Relaxed structures from a DFT study of Ru at the coincidence interface of Cu(111) with bcc Ta(110)

They can include metastable forms and reference structures, such as a clean host or a free molecule. Learned potentials proposed many of the starting structures, and made any amorphous part.

A periodic cell (Cu97RuTa40), relaxed in r2SCAN with the first 24 atoms held:
138
Lattice="7.5846 4.379 0 -2.5282 8.7579 0 0.9129 1.7468 23.9855" pbc="T T T"
Ta 0.338 3.872 20.048
Ta 3.619 4.77 20.002
Ta 6.896 5.652 20.015
Ta 4.634 7.392 20.05
Ta -0.975 8.268 20.037
Ta 0.043 10.903 19.997
Ta 3.338 11.817 20.033
Ta 1.357 6.507 20.109
Ta 2.33 9.189 20.098
Ta 5.619 10.016 20.083
Cu 1.108 2.26 22.237
Cu 2.27 4.449 22.222
Cu 5.094 4.63 22.236
Cu 1.385 11.192 22.22
Cu 3.554 6.615 22.31
Cu 6.22 6.824 22.319
Cu 0.084 9.008 22.298
Cu 5.026 13.202 22.303
Cu 4.904 8.844 22.408
Cu 3.815 10.988 22.425
Cu 6.289 11.154 22.401
Cu 7.389 9.021 22.455
Cu 1.112 6.769 22.619
Cu 2.482 8.844 22.604
Cu 2.808 2.078 0.335
Cu 0.252 2.032 0.408
Cu 4.066 4.236 0.399
Cu 6.59 4.224 0.391
Cu -0.97 8.659 0.376
Cu 2.807 10.802 0.416
Cu 1.522 4.197 0.498
Cu 5.312 6.408 0.503
Cu 1.533 8.639 0.505
Cu 4.077 8.588 0.509
Cu 5.353 10.829 0.453
Cu -1.027 4.23 0.591
Cu 0.249 6.45 0.6
Cu 2.805 6.37 0.552
Cu 1.556 1.323 2.463
Cu 2.819 3.496 2.492
Cu 5.344 3.498 2.479
Cu 6.607 5.68 2.5
Cu 1.535 10.082 2.508
Cu 4.057 10.059 2.518
Cu 5.341 12.267 2.486
Cu 0.27 3.48 2.552
Cu -1.025 5.684 2.599
Cu 1.519 5.666 2.586
Cu 4.064 5.666 2.551
Cu 0.254 7.893 2.568
Cu 2.775 7.865 2.559
Cu 5.301 7.855 2.588
Cu 0.292 0.57 4.546
Cu 1.554 2.761 4.56
Cu 4.079 2.762 4.561
Cu 0.245 4.934 4.63
Cu 2.795 4.94 4.601
Cu 5.34 4.944 4.558
Cu -1.016 7.131 4.631
Cu 1.505 7.121 4.63
Cu 4.027 7.125 4.621
Cu 6.585 7.131 4.592
Cu 0.268 9.33 4.592
Cu 2.783 9.31 4.597
Cu 5.293 9.306 4.645
Cu 4.07 11.501 4.555
Cu 0.295 2.032 6.591
Cu 2.815 2.025 6.628
Cu 1.521 4.22 6.647
Cu 4.072 4.217 6.616
Cu 6.608 4.175 6.578
Cu 5.303 6.406 6.616
Cu 2.802 10.741 6.624
Cu 0.238 6.381 6.71
Cu 2.761 6.389 6.697
Cu -1 8.58 6.671
Cu 1.515 8.556 6.679
Cu 4.023 8.562 6.727
Cu 6.567 8.575 6.692
Cu 5.303 10.744 6.708
Cu 2.783 3.518 8.647
Ru 6.598 5.654 8.639
Cu 2.793 12.168 8.613
Cu 0.278 3.494 8.719
Cu 4.045 5.694 8.701
Cu 1.529 9.982 8.68
Cu -0.989 10.059 8.681
Cu 5.298 12.183 8.748
Cu -1.001 5.655 8.8
Cu 1.515 5.659 8.803
Cu 0.254 7.828 8.774
Cu 5.325 7.875 8.783
Cu 4.028 9.993 8.828
Cu 2.776 7.815 8.866
Cu 5.316 4.79 10.625
Cu 1.45 11.469 10.582
Cu 0.129 9.366 10.749
Cu 1.586 2.804 10.78
Cu 6.673 6.995 10.803
Cu 5.258 13.627 10.818
Cu 0.273 4.831 10.9
Cu 2.926 5.022 10.851
Cu -1.069 7.169 10.863
Cu 4.227 7.175 10.937
Cu 5.381 9.367 10.93
Cu 3.898 11.395 10.918
Cu 1.417 7.03 10.974
Cu 2.604 9.217 10.98
Ta 0.915 1.729 13.118
Ta 1.922 4.347 13.143
Ta 5.308 5.312 13.094
Ta 1.782 11.382 13.086
Ta -0.289 6.132 13.18
Ta 2.952 6.972 13.19
Ta 6.258 7.937 13.173
Ta 0.74 8.73 13.153
Ta 3.979 9.604 13.191
Ta 5.021 12.23 13.165
Ta 3.617 4.791 15.399
Ta 6.899 5.684 15.416
Ta -0.937 8.297 15.435
Ta 0.076 10.921 15.382
Ta 3.356 11.812 15.428
Ta 0.33 3.927 15.45
Ta 1.341 6.546 15.478
Ta 4.612 7.42 15.462
Ta 2.348 9.177 15.472
Ta 5.626 10.053 15.473
Ta 0.959 1.719 17.72
Ta 1.97 4.351 17.736
Ta 5.246 5.224 17.72
Ta 1.703 11.352 17.721
Ta 5 12.23 17.749
Ta -0.306 6.089 17.799
Ta 2.968 6.982 17.785
Ta 6.26 7.847 17.764
Ta 0.701 8.722 17.773
Ta 3.979 9.609 17.794

A slab (Cu98RuTa40), relaxed in r2SCAN with the first 24 atoms held:
139
Lattice="7.5846 4.379 0 -2.5282 8.7579 0 0 0 34.55" pbc="T T F"
Ta 2.571 2.145 13.294
Ta 0.338 3.872 13.345
Ta 3.619 4.77 13.299
Ta 6.896 5.652 13.312
Ta 4.634 7.392 13.348
Ta -0.975 8.268 13.334
Ta 3.338 11.817 13.331
Ta 1.357 6.507 13.406
Ta 2.33 9.189 13.396
Ta 5.619 10.016 13.38
Cu 1.108 2.26 15.534
Cu 3.913 2.434 15.518
Cu 2.27 4.449 15.52
Cu 5.094 4.63 15.534
Cu 7.554 4.444 15.601
Cu 3.554 6.615 15.607
Cu 6.22 6.824 15.617
Cu 0.084 9.008 15.596
Cu -1.296 6.775 15.698
Cu 4.904 8.844 15.705
Cu 3.815 10.988 15.722
Cu -0.196 4.642 15.753
Cu 1.112 6.769 15.916
Cu 2.482 8.844 15.901
Ru 5.627 10.026 4.836
Ta 0.961 1.712 6.434
Ta 5.234 5.207 6.435
Ta 6.254 7.854 6.39
Ta 5 12.201 6.389
Ta 4.225 2.618 6.472
Ta 1.97 4.3 6.473
Ta -0.282 6.109 6.541
Ta 2.959 6.903 6.493
Ta 0.707 8.774 6.492
Ta 3.951 9.568 6.542
Ta 6.89 5.65 8.643
Ta 2.592 2.147 8.697
Ta 0.306 3.894 8.709
Ta 3.603 4.771 8.698
Ta 4.612 7.398 8.712
Ta -0.945 8.277 8.71
Ta 3.362 11.784 8.705
Ta 1.351 6.527 8.772
Ta 2.316 9.148 8.77
Ta 5.627 10.027 8.811
Ta 0.955 1.707 11.011
Ta 4.236 2.587 11.03
Ta 1.957 4.335 11.033
Ta 5.241 5.213 11.013
Ta -0.311 6.074 11.09
Ta 2.97 6.969 11.072
Ta 6.253 7.837 11.06
Ta 0.698 8.709 11.07
Ta 3.981 9.6 11.082
Ta 5.001 12.216 11.051
Cu 3.726 3.844 17.625
Cu -0.076 1.615 17.683
Cu 2.478 1.67 17.659
Cu 1.169 3.799 17.704
Cu 6.256 3.813 17.702
Cu 4.982 6.001 17.691
Cu -1.31 8.219 17.736
Cu 2.443 5.965 17.789
Cu 3.728 8.14 17.84
Cu 6.232 8.173 17.793
Cu 2.457 10.407 17.786
Cu 5.001 10.359 17.796
Cu -0.106 5.995 17.875
Cu 1.171 8.217 17.881
Cu 1.206 0.915 19.777
Cu -0.06 3.08 19.808
Cu 2.473 3.103 19.762
Cu 4.988 3.108 19.794
Cu 3.735 5.273 19.797
Cu 6.262 5.281 19.781
Cu 1.183 9.68 19.844
Cu 3.709 9.65 19.847
Cu 4.984 11.851 19.805
Cu -1.353 5.257 19.877
Cu 1.191 5.26 19.85
Cu 2.447 7.449 19.873
Cu 4.989 7.444 19.851
Cu -0.092 7.468 19.877
Cu 1.207 2.369 21.861
Cu 3.725 2.378 21.875
Cu -0.074 4.544 21.906
Cu 2.466 4.552 21.878
Cu 4.996 4.56 21.868
Cu 7.522 4.559 21.862
Cu -1.351 6.739 21.908
Cu 1.182 6.734 21.917
Cu 3.72 6.733 21.902
Cu 6.259 6.739 21.885
Cu -0.077 8.94 21.895
Cu 2.447 8.931 21.907
Cu 4.972 8.922 21.912
Cu 3.718 11.126 21.881
Cu -0.062 1.631 23.94
Cu 2.461 1.635 23.947
Cu 1.198 3.817 23.949
Cu 3.728 3.823 23.945
Cu 6.255 3.823 23.94
Cu -0.079 6.004 23.968
Cu 2.455 6.003 23.961
Cu 4.99 6.007 23.953
Cu -1.338 8.199 23.954
Cu 1.186 8.196 23.966
Cu 3.713 8.192 23.966
Cu 6.246 8.193 23.962
Cu 2.455 10.39 23.953
Cu 4.977 10.385 23.962
Cu 1.194 0.904 26.008
Cu -0.071 3.091 26.009
Cu 2.46 3.094 26.008
Cu 4.987 3.094 26.007
Cu -1.342 5.279 26.021
Cu 1.189 5.279 26.017
Cu 3.721 5.282 26.013
Cu 6.253 5.282 26.005
Cu -0.077 7.47 26.02
Cu 2.451 7.468 26.021
Cu 4.981 7.469 26.018
Cu 1.191 9.662 26.014
Cu 3.715 9.659 26.018
Cu 4.982 11.85 26.012
Cu 1.193 2.366 28.049
Cu 4.985 4.556 28.05
Cu 3.72 2.366 28.052
Cu -0.075 4.553 28.058
Cu 2.456 4.555 28.054
Cu 7.513 4.556 28.05
Cu -1.34 6.744 28.06
Cu 1.188 6.743 28.062
Cu 3.718 6.743 28.059
Cu 6.248 6.744 28.052
Cu -0.074 8.934 28.056
Cu 2.452 8.933 28.06
Cu 4.98 8.932 28.061
Cu 3.718 11.124 28.055

A slab (Cu97RuTa40), relaxed in r2SCAN with the first 24 atoms held:
138
Lattice="7.5846 4.379 0 -2.5282 8.7579 0 0 0 34.55" pbc="T T F"
Ta 2.571 2.145 13.294
Ta 0.338 3.872 13.345
Ta 3.619 4.77 13.299
Ta 6.896 5.652 13.312
Ta 4.634 7.392 13.348
Ta -0.975 8.268 13.334
Ta 3.338 11.817 13.331
Ta 1.357 6.507 13.406
Ta 2.33 9.189 13.396
Ta 5.619 10.016 13.38
Cu 1.108 2.26 15.534
Cu 3.913 2.434 15.518
Cu 2.27 4.449 15.52
Cu 5.094 4.63 15.534
Cu 7.554 4.444 15.601
Cu 3.554 6.615 15.607
Cu 6.22 6.824 15.617
Cu 0.084 9.008 15.596
Cu -1.296 6.775 15.698
Cu 4.904 8.844 15.705
Cu 3.815 10.988 15.722
Cu -0.196 4.642 15.753
Cu 1.112 6.769 15.916
Cu 2.482 8.844 15.901
Ta 0.95 1.713 6.495
Ta 4.236 2.578 6.498
Ta 1.959 4.343 6.498
Ta 5.245 5.209 6.495
Ta -0.32 6.088 6.51
Ta 2.971 6.968 6.509
Ta 6.254 7.84 6.503
Ta 0.694 8.711 6.508
Ta 3.988 9.591 6.51
Ta 4.999 12.219 6.502
Ta 2.593 2.145 8.711
Ta 0.312 3.902 8.725
Ta 3.601 4.776 8.712
Ta 6.89 5.651 8.712
Ta 1.326 6.527 8.744
Ta 4.611 7.404 8.734
Ta -0.945 8.274 8.732
Ta 2.342 9.151 8.742
Ta 5.626 10.028 8.744
Ta 3.355 11.778 8.721
Ta 0.955 1.707 11.03
Ta 4.231 2.58 11.037
Ta 1.962 4.343 11.04
Ta 5.241 5.213 11.033
Ta -0.312 6.077 11.094
Ta 2.966 6.974 11.077
Ta 6.252 7.836 11.064
Ta 0.701 8.706 11.076
Ta 3.981 9.599 11.087
Ta 5.001 12.219 11.054
Cu 3.725 3.843 17.627
Cu -0.075 1.614 17.683
Cu 2.476 1.67 17.661
Cu 1.169 3.798 17.703
Cu 6.256 3.814 17.701
Cu 4.983 6 17.691
Cu -1.309 8.218 17.737
Cu 2.445 5.964 17.788
Cu 3.728 8.138 17.839
Cu 6.232 8.174 17.793
Cu 2.457 10.405 17.785
Cu 5 10.359 17.797
Cu -0.107 5.995 17.876
Cu 1.171 8.216 17.882
Cu 1.206 0.913 19.781
Cu -0.06 3.08 19.808
Cu 2.472 3.104 19.765
Cu 4.988 3.106 19.793
Cu 1.194 5.26 19.848
Cu 3.737 5.273 19.797
Cu 6.263 5.282 19.782
Cu 4.989 7.445 19.849
Cu 3.71 9.649 19.845
Cu 1.181 9.682 19.842
Cu 4.983 11.852 19.808
Cu -1.352 5.258 19.879
Cu 2.447 7.449 19.872
Cu -0.091 7.467 19.88
Cu 1.204 2.369 21.864
Cu 3.722 2.375 21.875
Cu -0.07 4.545 21.905
Cu 2.47 4.551 21.879
Cu 4.998 4.556 21.868
Cu 7.519 4.558 21.868
Cu -1.35 6.738 21.913
Cu 1.187 6.732 21.919
Cu 3.722 6.732 21.901
Cu 6.259 6.739 21.886
Cu -0.079 8.937 21.898
Cu 2.445 8.93 21.902
Cu 4.973 8.921 21.912
Cu 3.717 11.119 21.883
Cu -0.061 1.633 23.945
Cu 1.204 3.823 23.949
Cu 3.727 3.817 23.942
Cu 6.256 3.814 23.943
Cu 4.992 5.994 23.949
Cu 2.454 1.632 23.952
Cu -0.075 6.011 23.97
Cu 2.459 6.005 23.962
Cu -1.343 8.2 23.963
Cu 1.183 8.199 23.964
Cu 3.708 8.196 23.958
Cu 6.256 8.197 23.957
Cu 2.451 10.389 23.952
Cu 4.979 10.383 23.966
Cu 1.195 0.903 26.019
Cu -0.04 3.093 26.019
Cu 2.461 3.09 26.011
Cu 4.986 3.099 26.009
Cu -1.324 5.307 26.029
Cu 1.193 5.286 26.018
Cu 3.706 5.26 26.02
Cu 6.271 5.262 26.015
Cu -0.078 7.481 26.025
Cu 2.425 7.473 26.027
Cu 1.187 9.67 26.017
Cu 3.704 9.686 26.025
Cu 4.986 11.848 26.022
Ru 4.984 7.471 26.076
Cu 1.206 2.364 28.067
Cu 3.727 2.369 28.059
Cu 4.984 4.55 28.059
Cu -0.067 4.561 28.07
Cu 2.446 4.551 28.064
Cu 7.526 4.559 28.072
Cu 1.177 6.74 28.074
Cu 3.689 6.731 28.107
Cu 6.279 6.73 28.104
Cu -1.341 6.759 28.08
Cu -0.066 8.937 28.068
Cu 2.448 8.943 28.067
Cu 4.98 8.968 28.107
Cu 3.721 11.143 28.073

A slab (Cu97RuTa40), relaxed in r2SCAN with the first 24 atoms held:
138
Lattice="7.5846 4.379 0 -2.5282 8.7579 0 0 0 34.55" pbc="T T F"
Ta 2.571 2.145 13.294
Ta 0.338 3.872 13.345
Ta 3.619 4.77 13.299
Ta 6.896 5.652 13.312
Ta 4.634 7.392 13.348
Ta -0.975 8.268 13.334
Ta 3.338 11.817 13.331
Ta 1.357 6.507 13.406
Ta 2.33 9.189 13.396
Ta 5.619 10.016 13.38
Cu 1.108 2.26 15.534
Cu 3.913 2.434 15.518
Cu 2.27 4.449 15.52
Cu 5.094 4.63 15.534
Cu 7.554 4.444 15.601
Cu 3.554 6.615 15.607
Cu 6.22 6.824 15.617
Cu 0.084 9.008 15.596
Cu -1.296 6.775 15.698
Cu 4.904 8.844 15.705
Cu 3.815 10.988 15.722
Cu -0.196 4.642 15.753
Cu 1.112 6.769 15.916
Cu 2.482 8.844 15.901
Ru 2.343 9.15 4.833
Ta 4.239 2.56 6.383
Ta 1.952 4.339 6.439
Ta 5.253 5.208 6.435
Ta 2.97 6.982 6.394
Ta 0.942 1.751 6.471
Ta -0.334 6.021 6.497
Ta 6.266 7.796 6.478
Ta 0.66 8.686 6.533
Ta 4.023 9.611 6.537
Ta 5.013 12.279 6.489
Ta 3.602 4.775 8.644
Ta 2.601 2.15 8.695
Ta 0.315 3.896 8.711
Ta 6.89 5.651 8.698
Ta 1.326 6.52 8.722
Ta 4.606 7.395 8.717
Ta 3.355 11.78 8.7
Ta -0.968 8.27 8.759
Ta 2.342 9.149 8.808
Ta 5.651 10.027 8.772
Ta 0.96 1.713 11.024
Ta 4.233 2.578 11.032
Ta 1.964 4.341 11.02
Ta 5.239 5.213 11.013
Ta 4.996 12.22 11.05
Ta -0.307 6.073 11.089
Ta 2.965 6.974 11.072
Ta 6.249 7.829 11.058
Ta 0.7 8.707 11.072
Ta 3.982 9.594 11.083
Cu 3.726 3.844 17.624
Cu -0.077 1.614 17.683
Cu 2.476 1.67 17.659
Cu 1.169 3.798 17.704
Cu 6.255 3.814 17.702
Cu 4.982 6.002 17.689
Cu -1.311 8.219 17.736
Cu 2.443 5.966 17.789
Cu 3.727 8.141 17.841
Cu 6.231 8.174 17.792
Cu 2.456 10.407 17.787
Cu 5 10.359 17.796
Cu -0.107 5.995 17.876
Cu 1.171 8.217 17.882
Cu 1.205 0.914 19.778
Cu -0.061 3.08 19.806
Cu 2.474 3.103 19.762
Cu 4.987 3.108 19.797
Cu 1.192 5.26 19.849
Cu 3.736 5.275 19.796
Cu 6.261 5.281 19.782
Cu 1.181 9.681 19.844
Cu 3.707 9.652 19.849
Cu 4.982 11.851 19.807
Cu -1.356 5.257 19.877
Cu 4.988 7.446 19.85
Cu -0.094 7.467 19.877
Cu 2.446 7.451 19.874
Cu 1.206 2.368 21.859
Cu 3.725 2.376 21.878
Cu -0.073 4.543 21.901
Cu 2.469 4.552 21.875
Cu 4.996 4.56 21.871
Cu 7.519 4.557 21.863
Cu -1.354 6.736 21.91
Cu 1.182 6.733 21.916
Cu 3.72 6.736 21.901
Cu 6.258 6.74 21.881
Cu -0.081 8.937 21.895
Cu 2.444 8.932 21.909
Cu 4.97 8.924 21.914
Cu 3.717 11.127 21.889
Cu -0.066 1.63 23.934
Cu 2.458 1.631 23.945
Cu 1.201 3.817 23.941
Cu 3.731 3.82 23.945
Cu 6.252 3.82 23.951
Cu -0.082 6.001 23.964
Cu 2.458 6.005 23.956
Cu 4.99 6.01 23.95
Cu -1.347 8.194 23.954
Cu 1.181 8.196 23.964
Cu 3.71 8.2 23.967
Cu 6.246 8.195 23.958
Cu 2.455 10.392 23.963
Cu 4.971 10.386 23.975
Cu 1.193 0.9 25.995
Cu -0.069 3.093 25.997
Cu 2.461 3.095 25.997
Cu 5.003 3.086 26.041
Cu -1.352 5.284 26.019
Cu 1.189 5.282 26.006
Cu 3.719 5.279 26.001
Cu 6.251 5.276 26.003
Cu -0.083 7.472 26.008
Cu 2.452 7.469 26.012
Cu 4.977 7.473 26.005
Cu 1.198 9.666 26.013
Cu 4.959 11.84 26.049
Cu 3.712 9.684 26.056
Cu 1.189 2.375 28.046
Cu 3.697 2.364 28.019
Cu -0.075 4.554 28.049
Cu 2.456 4.553 28.045
Cu 4.972 4.578 28.017
Cu 7.524 4.579 28.018
Cu -1.318 6.744 28.027
Cu 6.25 6.741 28.049
Cu 2.436 8.912 28.03
Cu 4.992 8.911 28.029
Cu 1.19 6.735 28.06
Cu 3.712 6.749 28.056
Cu -0.077 8.933 28.052

A slab (Cu97RuTa40, net moment 0.8 μB), relaxed in r2SCAN with the first 24 atoms held:
138
Lattice="7.5846 4.379 0 -2.5282 8.7579 0 0 0 34.55" pbc="T T F"
Ta 2.571 2.145 13.294
Ta 0.338 3.872 13.345
Ta 3.619 4.77 13.299
Ta 6.896 5.652 13.312
Ta 4.634 7.392 13.348
Ta -0.975 8.268 13.334
Ta 3.338 11.817 13.331
Ta 1.357 6.507 13.406
Ta 2.33 9.189 13.396
Ta 5.619 10.016 13.38
Cu 1.108 2.26 15.534
Cu 3.913 2.434 15.518
Cu 2.27 4.449 15.52
Cu 5.094 4.63 15.534
Cu 7.554 4.444 15.601
Cu 3.554 6.615 15.607
Cu 6.22 6.824 15.617
Cu 0.084 9.008 15.596
Cu -1.296 6.775 15.698
Cu 4.904 8.844 15.705
Cu 3.815 10.988 15.722
Cu -0.196 4.642 15.753
Cu 1.112 6.769 15.916
Cu 2.482 8.844 15.901
Ta 0.952 1.711 6.494
Ta 4.236 2.575 6.498
Ta 1.96 4.341 6.499
Ta 5.245 5.206 6.495
Ta -0.32 6.085 6.51
Ta 2.972 6.966 6.51
Ta 6.254 7.837 6.503
Ta 0.695 8.709 6.508
Ta 3.989 9.589 6.511
Ta 5.001 12.216 6.502
Ta 2.593 2.144 8.711
Ta 0.313 3.9 8.725
Ta 3.602 4.774 8.713
Ta 6.891 5.649 8.712
Ta 1.326 6.525 8.745
Ta 4.612 7.402 8.735
Ta -0.943 8.272 8.732
Ta 2.342 9.149 8.743
Ta 5.627 10.026 8.745
Ta 3.355 11.776 8.722
Ta 0.956 1.706 11.03
Ta 4.231 2.579 11.037
Ta 1.962 4.341 11.04
Ta 5.241 5.212 11.034
Ta -0.312 6.076 11.095
Ta 2.966 6.973 11.077
Ta 6.252 7.835 11.065
Ta 0.702 8.704 11.076
Ta 3.981 9.597 11.087
Ta 5.003 12.217 11.054
Cu 3.727 3.843 17.624
Cu -0.077 1.615 17.684
Cu 2.478 1.671 17.659
Cu 1.169 3.8 17.704
Cu 6.256 3.814 17.702
Cu 4.983 6.002 17.691
Cu -1.309 8.22 17.736
Cu 2.444 5.964 17.79
Cu 3.729 8.139 17.84
Cu 6.232 8.174 17.794
Cu 2.459 10.407 17.785
Cu 5.001 10.358 17.796
Cu -0.107 5.996 17.875
Cu 1.172 8.217 17.881
Cu 1.207 0.916 19.778
Cu -0.059 3.08 19.811
Cu 2.473 3.104 19.763
Cu 4.987 3.108 19.793
Cu 3.736 5.272 19.795
Cu 6.263 5.281 19.782
Cu 3.71 9.649 19.846
Cu 1.185 9.682 19.841
Cu 4.985 11.852 19.804
Cu -1.352 5.256 19.878
Cu 1.19 5.261 19.851
Cu 2.447 7.448 19.874
Cu 4.99 7.444 19.852
Cu -0.091 7.469 19.878
Cu 1.208 2.368 21.868
Cu 3.724 2.378 21.873
Cu -0.073 4.54 21.911
Cu 2.464 4.553 21.878
Cu 4.996 4.559 21.866
Cu 7.525 4.56 21.861
Cu -1.347 6.738 21.906
Cu 1.181 6.733 21.923
Cu 3.722 6.728 21.901
Cu 6.259 6.736 21.889
Cu -0.073 8.941 21.895
Cu 2.449 8.927 21.905
Cu 4.974 8.918 21.912
Cu 3.719 11.124 21.875
Cu -0.061 1.629 23.948
Cu 3.723 3.824 23.942
Cu 6.256 3.826 23.929
Cu 2.452 10.389 23.94
Cu 2.465 1.634 23.954
Cu 1.198 3.817 23.957
Cu -0.082 6.002 23.976
Cu 2.454 6.003 23.965
Cu 4.989 6.002 23.958
Cu -1.331 8.201 23.951
Cu 1.188 8.198 23.974
Cu 3.715 8.188 23.964
Cu 6.245 8.191 23.97
Cu 4.98 10.383 23.951
Cu 1.199 0.904 26.014
Cu -0.072 3.092 26.019
Cu 2.461 3.092 26.014
Cu 4.983 3.098 25.985
Cu -1.346 5.281 26.032
Cu 1.19 5.28 26.023
Cu 3.723 5.279 26.019
Cu 6.256 5.277 26.016
Cu -0.071 7.471 26.027
Cu 2.455 7.47 26.026
Cu 4.984 7.464 26.027
Cu 1.2 9.665 26.028
Cu 3.718 9.65 25.996
Cu 4.993 11.854 25.989
Ru 3.725 11.124 28.042
Cu -0.049 0.186 28.08
Cu 1.193 2.376 28.053
Cu 3.705 2.373 28.082
Cu -0.077 4.547 28.065
Cu 2.457 4.56 28.063
Cu 4.973 4.568 28.082
Cu -1.314 6.748 28.088
Cu 1.196 6.734 28.065
Cu 6.252 6.727 28.062
Cu 3.72 6.75 28.07
Cu -0.063 8.937 28.07
Cu 2.451 8.919 28.091
Cu 4.992 8.913 28.092
